Relaxed point defects in ZnGaPS (R3m)

Each is one defect in a periodic cell, named by the atoms that it adds and removes. Nearby atoms may have rearranged, and its site needn't be the most stable one. Unless it was free, the lattice is the bulk crystal's, which may come from another functional.

N in place of one P atom (Ga12NP11S12Zn12, charge +2), relaxed in r2SCAN:
48
Lattice="-7.6687 2.2138 -6.2785 -1.9172 -7.7482 -6.2785 -9.5859 1.1069 6.2785" pbc="T T T"
Zn -9.558 -5.48 -12.363
N -9.588 -5.458 -10.315
Ga -9.607 -3.536 -9.65
S -9.603 -3.181 -7.25
S -3.812 -6.642 -7.096
S -13.399 -3.401 -7.131
S -5.796 -3.344 -7.123
S -7.674 0.062 -7.041
Zn -3.892 -4.435 -6.28
Zn -11.392 -4.261 -6.253
Zn -7.795 -4.25 -6.272
Zn -13.424 -1.213 -6.265
Zn -9.592 -1.054 -6.291
Zn -5.794 -1.13 -6.285
Zn -15.331 -4.436 -6.244
P -7.713 -4.458 -3.956
P -3.839 -4.435 -3.959
P -5.784 -1.047 -3.95
P -15.444 -4.431 -3.898
P -11.522 -4.407 -3.933
P -17.286 -1.172 -3.939
P -13.416 -1.137 -3.937
P -9.531 -1.026 -3.944
P -11.384 2.209 -3.836
Ga -6.057 1.275 -3.454
Ga -9.242 1.27 -3.412
Ga -7.661 -2.23 -3.252
Ga -9.631 -5.553 -3.169
Ga -13.474 -5.516 -3.196
Ga -5.76 -5.5 -3.212
Ga -15.351 -2.217 -3.187
Ga -11.465 -2.167 -3.2
Ga -3.838 -2.185 -3.18
Ga -13.327 1.041 -3.148
S -6.57 1.359 -1.052
S -8.696 1.333 -1.027
S -7.67 -2.384 -0.89
S -11.492 -2.259 -0.851
S -9.592 -5.583 -0.81
S -3.892 -2.217 -0.84
S -13.403 1.083 -0.811
Zn -9.595 -3.393 0.014
Zn -11.872 -0.273 0.187
Zn -3.457 -0.23 0.18
Zn -7.66 -0.456 0.253
P -11.461 -0.003 2.408
P -7.631 -0.071 2.477
Ga -9.585 -1.184 3.177

N in place of one P atom (Ga12NP11S12Zn12, charge -2), loosely relaxed in r2SCAN:
48
Lattice="-7.6687 2.2138 -6.2785 -1.9172 -7.7482 -6.2785 -9.5859 1.1069 6.2785" pbc="T T T"
N -9.797 -5.678 -10.339
Ga -7.971 -6.169 -9.494
Ga -9.282 -3.87 -9.487
S -3.85 -6.662 -7.116
S -9.595 -3.385 -7.092
S -13.414 -3.338 -7.119
S -5.76 -3.33 -7.105
S -7.692 -0.026 -7.127
Zn -11.495 -4.464 -6.261
Zn -15.343 -4.429 -6.272
Zn -9.607 -1.175 -6.314
Zn -13.413 -1.115 -6.282
Zn -7.694 -4.464 -6.232
Zn -3.855 -4.452 -6.217
Zn -5.778 -1.12 -6.222
Zn -7.824 2.106 -6.051
P -17.246 -1.13 -3.951
P -9.569 -1.122 -3.967
P -11.494 2.216 -3.968
P -3.677 -4.53 -3.891
P -15.339 -4.438 -3.948
P -11.481 -4.44 -3.914
P -7.63 -4.426 -3.886
P -13.382 -1.094 -3.935
P -5.759 -0.94 -3.894
Ga -9.473 1.158 -3.433
Ga -3.867 -2.244 -3.254
Ga -13.436 -5.543 -3.208
Ga -5.668 -5.526 -3.223
Ga -15.31 -2.216 -3.224
Ga -11.468 -2.219 -3.194
Ga -7.615 -2.175 -3.228
Ga -13.397 1.126 -3.192
Ga -9.556 -5.533 -3.135
S -9.558 1.114 -0.954
S -3.829 -2.222 -0.867
S -9.661 -5.591 -0.767
S -11.502 -2.225 -0.85
S -7.671 -2.223 -0.848
S -13.413 1.093 -0.845
S -5.803 1.1 -0.814
Zn -9.582 -3.343 0.002
Zn -11.454 0.01 -0.037
Zn -7.693 -0.002 0.008
Zn -3.892 0.001 -0.036
P -11.506 -0.013 2.319
P -7.658 0.004 2.354
Ga -9.592 -1.14 3.062

N in place of one P atom (Ga12NP11S12Zn12, charge -4), loosely relaxed in r2SCAN:
48
Lattice="-7.6687 2.2138 -6.2785 -1.9172 -7.7482 -6.2785 -9.5859 1.1069 6.2785" pbc="T T T"
N -9.935 -5.731 -10.269
Ga -7.998 -6.101 -9.516
Ga -9.281 -3.875 -9.508
S -5.73 -3.305 -7.152
S -3.884 -6.675 -7.09
S -9.649 -3.395 -7.052
S -13.447 -3.332 -7.132
S -7.726 -0.021 -7.086
Zn -7.68 -4.436 -6.287
Zn -9.643 -1.187 -6.289
Zn -11.558 -4.467 -6.18
Zn -3.873 -4.459 -6.208
Zn -15.368 -4.425 -6.207
Zn -5.797 -1.122 -6.211
Zn -7.865 2.105 -5.942
P -7.422 -4.288 -3.996
P -13.334 -1.06 -3.958
P -3.562 -4.528 -3.898
P -15.275 -4.417 -3.902
P -17.211 -1.061 -3.9
P -9.556 -1.133 -3.946
P -5.702 -0.824 -3.903
P -11.518 2.252 -3.949
P -11.416 -4.477 -3.85
Ga -5.574 -5.469 -3.265
Ga -15.252 -2.168 -3.267
Ga -3.887 -2.244 -3.278
Ga -7.522 -2.095 -3.269
Ga -9.556 1.131 -3.346
Ga -13.38 -5.519 -3.199
Ga -11.454 -2.247 -3.203
Ga -13.431 1.162 -3.206
Ga -9.35 -5.406 -2.996
S -7.697 -2.229 -0.859
S -3.859 -2.223 -0.87
S -9.613 1.092 -0.883
S -11.506 -2.232 -0.839
S -13.433 1.106 -0.844
S -5.854 1.091 -0.783
S -9.75 -5.633 -0.534
Zn -5.78 -3.331 -0.008
Zn -11.507 -0.006 0.005
Zn -3.938 0.002 -0.014
Zn -9.595 -3.353 0.075
Zn -7.732 -0.03 0.093
P -11.511 -0.004 2.349
P -7.675 0.094 2.422
Ga -9.558 -1.081 3.083

N in place of one P atom (Ga12NP11S12Zn12, charge -3, atomic moments summing to 0.6 μB), loosely relaxed in r2SCAN:
48
Lattice="-7.6687 2.2138 -6.2785 -1.9172 -7.7482 -6.2785 -9.5859 1.1069 6.2785" pbc="T T T"
Ga -8.036 -6.122 -9.537
Ga -9.309 -3.913 -9.539
S -3.874 -6.655 -7.13
S -9.594 -3.386 -7.062
S -13.392 -3.338 -7.13
S -5.746 -3.319 -7.125
S -7.698 -0.044 -7.133
Zn -15.328 -4.421 -6.252
Zn -9.619 -1.191 -6.297
Zn -11.484 -4.473 -6.239
Zn -3.866 -4.453 -6.211
Zn -7.679 -4.45 -6.22
Zn -5.788 -1.122 -6.208
Zn -7.87 2.083 -6.072
N -8.013 2.005 -4.11
P -9.557 -1.152 -3.952
P -11.515 2.233 -3.954
P -11.465 -4.472 -3.895
P -3.623 -4.541 -3.895
P -15.31 -4.438 -3.942
P -7.558 -4.381 -3.882
P -17.227 -1.106 -3.95
P -13.367 -1.091 -3.947
P -5.727 -0.88 -3.894
Ga -9.536 1.12 -3.423
Ga -3.904 -2.266 -3.277
Ga -15.293 -2.207 -3.255
Ga -13.422 -5.544 -3.227
Ga -5.618 -5.499 -3.243
Ga -11.465 -2.243 -3.21
Ga -7.55 -2.139 -3.244
Ga -13.414 1.129 -3.203
Ga -9.505 -5.502 -3.113
S -11.495 -2.244 -0.853
S -7.653 -2.203 -0.855
S -3.831 -2.224 -0.873
S -9.577 1.097 -0.931
S -13.424 1.098 -0.847
S -5.804 1.109 -0.787
S -9.671 -5.604 -0.722
Zn -9.556 -3.341 0.018
Zn -5.744 -3.331 -0.014
Zn -11.485 -0.014 -0.028
Zn -7.688 0.013 0.041
Zn -3.911 -0.001 -0.023
P -11.523 -0.029 2.322
P -7.673 0.031 2.385
Ga -9.579 -1.133 3.049

N in place of one P atom (Ga23NP22S23Zn23), relaxed in r2SCAN:
92
Lattice="0 2.2138 12.5569 11.5031 -2.2138 6.2785 9.5859 9.962 0" pbc="T T T"
Zn 9.593 9.961 0.319
P 3.751 0.016 2.338
P 5.773 3.353 2.338
P 7.714 6.722 2.338
P 11.451 6.728 2.333
N 9.587 9.961 2.402
Ga 11.265 9 2.993
Ga 3.845 2.232 3.074
Ga 7.669 2.217 3.085
Ga 9.584 5.539 3.072
Ga 5.783 5.583 3.083
S 3.836 2.213 5.431
S 7.674 2.207 5.435
S 11.502 2.206 5.422
S 5.763 5.537 5.436
S 9.588 5.543 5.432
S 13.405 5.549 5.425
S 7.719 8.884 5.368
S 11.455 8.887 5.368
S 15.324 8.856 5.429
S 9.632 -1.142 5.497
Zn 13.377 7.772 6.247
Zn 1.908 1.105 6.28
Zn 5.748 1.107 6.283
Zn 9.583 1.09 6.275
Zn 13.424 1.103 6.275
Zn 3.84 4.421 6.29
Zn 7.677 4.421 6.279
Zn 11.499 4.419 6.273
Zn 15.325 4.431 6.269
Zn 9.583 7.767 6.293
Zn 17.249 7.755 6.264
P 9.635 1.011 8.611
P 13.384 1.029 8.611
P 1.923 1.101 8.625
P 5.756 1.107 8.623
P 3.818 4.429 8.642
P 7.692 4.388 8.623
P 11.512 4.404 8.616
P 15.334 4.398 8.61
P 13.45 7.743 8.597
P 17.345 7.738 8.603
P 9.608 7.761 8.639
Ga 11.509 -0.281 9.272
Ga 15.39 6.622 9.339
Ga 19.417 6.781 9.265
Ga 7.671 -0.015 9.35
Ga 9.618 3.249 9.364
Ga 1.892 3.302 9.402
Ga 5.748 3.321 9.376
Ga 13.404 3.265 9.367
Ga 7.691 6.618 9.357
Ga 11.528 6.625 9.358
Ga 9.585 9.981 9.406
Ga 13.425 9.951 9.366
S 11.504 -0.058 11.645
S 7.678 -0.011 11.706
S 5.756 3.315 11.729
S 9.592 3.296 11.714
S 13.419 3.301 11.716
S 7.676 6.644 11.707
S 11.514 6.642 11.707
S 15.355 6.642 11.692
S 13.417 9.959 11.715
S 1.873 3.297 11.772
S 9.583 10.014 11.774
Zn 11.503 2.158 12.538
Zn 9.594 5.521 12.541
Zn 13.435 5.528 12.542
Zn 17.296 5.554 12.513
Zn 15.341 8.855 12.547
Zn 3.826 2.218 12.558
Zn 7.675 2.194 12.575
Zn 5.753 5.536 12.553
Zn 19.182 8.846 12.567
Zn 7.678 8.85 12.557
Zn 11.49 8.852 12.555
P 7.647 2.21 14.923
P 11.491 2.196 14.892
P 9.59 5.536 14.886
P 17.28 5.529 14.868
P 13.408 5.568 14.885
P 15.327 8.856 14.888
P 19.17 8.854 14.909
Ga 11.504 4.421 15.627
Ga 15.334 4.448 15.625
Ga 17.247 7.74 15.642
Ga 13.38 7.801 15.634
Ga 15.275 11.068 15.638
Ga 9.578 1.094 15.687
S 15.337 4.431 17.979
S 17.253 7.742 17.99

N in place of one P atom (Ga23NP22S23Zn23, charge -1, atomic moments summing to 0.6 μB), relaxed in r2SCAN:
92
Lattice="0 2.2138 12.5569 11.5031 -2.2138 6.2785 9.5859 9.962 0" pbc="T T T"
Zn 9.591 9.964 0.329
P 3.759 -0.013 2.34
P 5.752 3.333 2.341
P 7.696 6.704 2.34
P 11.471 6.728 2.344
N 9.589 9.967 2.394
Ga 11.254 9.009 2.989
Ga 3.821 2.209 3.062
Ga 7.663 2.214 3.079
Ga 5.785 5.566 3.078
Ga 9.586 5.55 3.06
S 3.832 2.208 5.429
S 7.674 2.208 5.433
S 11.502 2.207 5.429
S 5.762 5.538 5.435
S 9.587 5.544 5.427
S 13.409 5.546 5.425
S 7.704 8.877 5.378
S 11.467 8.875 5.387
S 15.329 8.853 5.43
S 9.63 -1.138 5.481
Zn 1.894 1.096 6.274
Zn 5.746 1.105 6.28
Zn 9.583 1.083 6.283
Zn 13.422 1.096 6.287
Zn 3.841 4.418 6.282
Zn 7.68 4.424 6.275
Zn 11.497 4.424 6.272
Zn 15.332 4.439 6.273
Zn 9.576 7.773 6.284
Zn 13.377 7.772 6.254
Zn 17.256 7.76 6.275
P 9.637 1.033 8.615
P 1.921 1.106 8.621
P 5.76 1.1 8.619
P 13.375 1.051 8.62
P 3.831 4.43 8.63
P 7.695 4.397 8.62
P 11.516 4.407 8.614
P 15.349 4.421 8.612
P 13.434 7.742 8.6
P 17.327 7.728 8.61
P 9.593 7.753 8.632
Ga 19.423 6.781 9.244
Ga 11.508 -0.287 9.252
Ga 7.684 -0.021 9.337
Ga 1.905 3.311 9.395
Ga 5.755 3.315 9.364
Ga 9.616 3.256 9.357
Ga 13.425 3.278 9.361
Ga 7.676 6.623 9.358
Ga 11.513 6.628 9.354
Ga 15.384 6.646 9.351
Ga 9.587 9.973 9.403
Ga 13.421 9.951 9.359
S 11.503 -0.039 11.649
S 7.681 -0.008 11.703
S 5.755 3.314 11.719
S 9.592 3.307 11.712
S 13.422 3.307 11.717
S 7.67 6.641 11.71
S 11.51 6.647 11.709
S 15.351 6.643 11.708
S 13.417 9.959 11.708
S 1.881 3.301 11.753
S 9.587 10.011 11.76
Zn 11.502 2.163 12.538
Zn 9.592 5.527 12.55
Zn 13.43 5.529 12.547
Zn 17.298 5.556 12.521
Zn 15.343 8.861 12.548
Zn 3.821 2.219 12.563
Zn 7.675 2.197 12.569
Zn 5.749 5.531 12.557
Zn 19.189 8.84 12.558
Zn 7.686 8.853 12.564
Zn 11.487 8.861 12.571
P 7.657 2.211 14.913
P 11.501 2.199 14.891
P 9.586 5.536 14.891
P 17.266 5.532 14.876
P 13.408 5.554 14.888
P 15.33 8.858 14.888
P 19.175 8.855 14.903
Ga 5.7 1.113 15.634
Ga 11.5 4.419 15.634
Ga 15.33 4.441 15.628
Ga 17.25 7.747 15.639
Ga 13.38 7.793 15.627
Ga 9.586 1.099 15.683
S 15.335 4.433 17.984
S 17.261 7.746 17.988
